Relaxed surfaces of In2Cr3O12 (Pbcn)

Miller indices refer to the conventional cell with roughly a = 12.8 Å, b = 9.2 Å, c = 9.3 Å. A slab's termination, or an adsorbate's site, needn't be the most stable one. Unless it was free, the lattice is the bulk crystal's, which may come from another functional.

A (100) slab (12 Cr, 8 In and 48 O atoms), relaxed in r2SCAN with the first 24 atoms held:
68
Lattice="9.327 0 0 0 9.3609 0 0 0 26.4847" pbc="T T F"
O 8.62 2.924 11.268
O 0.707 7.604 11.268
In 7.005 4.28 11.595
In 2.322 8.96 11.595
O 3.899 0.972 11.94
Cr 5.532 1.133 11.949
O 5.428 5.652 11.94
Cr 3.795 5.814 11.949
O 5.893 2.656 12.433
O 3.434 7.336 12.433
O 6.189 0.042 12.975
O 3.138 4.722 12.975
O 1.525 0.042 13.51
O 7.802 4.722 13.51
O 1.23 2.656 14.052
O 8.097 7.336 14.052
O 8.563 0.972 14.545
Cr 0.869 1.133 14.535
O 0.764 5.652 14.545
Cr 8.458 5.814 14.535
In 2.341 4.28 14.889
In 6.986 8.96 14.889
O 3.957 2.924 15.217
O 5.37 7.604 15.217
O 6.165 4.562 7.235
O 3.161 9.243 7.235
O 5.997 1.963 7.666
O 3.33 6.644 7.666
O 3.855 3.62 8.146
O 5.472 8.3 8.146
Cr 5.539 3.493 8.189
Cr 3.788 8.173 8.189
In 6.896 0.349 8.622
In 2.431 5.029 8.622
O 8.593 1.622 8.909
O 0.734 6.303 8.909
O 1.085 3.522 9.311
O 8.242 8.202 9.311
O 6.095 3.748 9.723
O 3.232 8.429 9.723
Cr 0.223 2.327 10.042
Cr 9.104 7.008 10.042
O 6.13 0.864 10.47
O 3.197 5.545 10.47
O 1.218 1.206 10.676
O 8.109 5.887 10.676
O 5.882 1.206 15.809
O 3.445 5.887 15.809
O 1.466 0.864 16.015
O 7.861 5.545 16.015
Cr 4.886 2.327 16.443
Cr 4.441 7.008 16.443
O 1.431 3.748 16.762
O 7.896 8.429 16.762
O 5.748 3.522 17.174
O 3.579 8.202 17.174
O 3.93 1.622 17.576
O 5.397 6.303 17.576
In 2.232 0.349 17.863
In 7.095 5.029 17.863
Cr 0.875 3.493 18.296
O 8.518 3.62 18.338
Cr 8.452 8.173 18.296
O 0.809 8.3 18.338
O 1.334 1.963 18.819
O 7.993 6.644 18.819
O 1.502 4.562 19.25
O 7.825 9.243 19.25
